Relaxed structures: Fm-3m LiBr(100) on P4/nmm SrTiN2(001)

1 cell of LiBr(100) on 1 of SrTiN2(001), with [01-1] along [100]; the film is strained by +0.8% and +0.8% in the plane and −0.3% along its normal. The learned potential PET-MAD placed the film on the substrate, for up to three pairs of terminations. DFT then relaxed up to 6 Å on each side of the interface, with the rest of the substrate held and the rest of the film rigid, and the same atoms of each slab alone.

The interface (7 Br, 7 Li, 12 N, 6 Sr and 6 Ti atoms), relaxed in r2SCAN+rVV10:
38
Lattice="3.877 0 0 0 3.877 0 0 0 53.76" pbc="T T F"
Sr 0.007 1.942 6.927
N 1.942 0 7.084
Ti 1.94 0.003 8.899
N 3.875 0.002 9.559
N 1.935 1.941 9.561
Ti 0 1.94 10.217
N 0 1.939 12.045
Sr 1.939 0 12.152
Sr 0 1.939 14.642
N 1.939 0 14.748
Ti 1.939 0 16.577
N 0 0 17.243
N 1.939 1.939 17.243
Ti 0 1.939 17.909
N 0 1.939 19.738
Sr 1.939 0 19.844
Sr 0 1.939 22.334
N 1.939 0 22.441
Ti 1.938 0 24.262
N 3.877 0 24.934
N 1.938 1.938 24.934
Ti 3.877 1.938 25.607
N 3.876 1.939 27.424
Sr 1.938 0 27.458
Li 0 1.939 29.639
Br 1.936 0 30.345
Br 3.873 1.938 33.065
Li 1.931 0.003 33.18
Li 3.872 1.938 35.866
Br 1.933 3.877 35.866
Br 3.872 1.938 38.579
Li 1.933 3.877 38.579
Li 3.872 1.938 41.293
Br 1.933 3.877 41.293
Li 1.945 0.007 44.046
Br 3.872 1.935 43.963
Li 3.874 1.94 46.519
Br 1.935 3.873 46.749

The strained slab of Fm-3m LiBr(100) alone (7 Br and 7 Li atoms), relaxed in r2SCAN+rVV10:
14
Lattice="3.877 0 0 0 3.877 0 0 0 30.24" pbc="T T F"
Br 1.933 3.87 6.951
Li 3.871 1.935 7.18
Br 3.871 1.934 9.736
Li 1.931 3.875 9.653
Li 3.87 1.936 12.406
Br 1.931 3.875 12.406
Br 3.87 1.936 15.12
Li 1.931 3.875 15.12
Li 3.87 1.936 17.833
Br 1.931 3.875 17.833
Br 3.87 1.933 20.503
Li 1.943 0.005 20.587
Li 3.872 1.938 23.06
Br 1.933 3.871 23.289
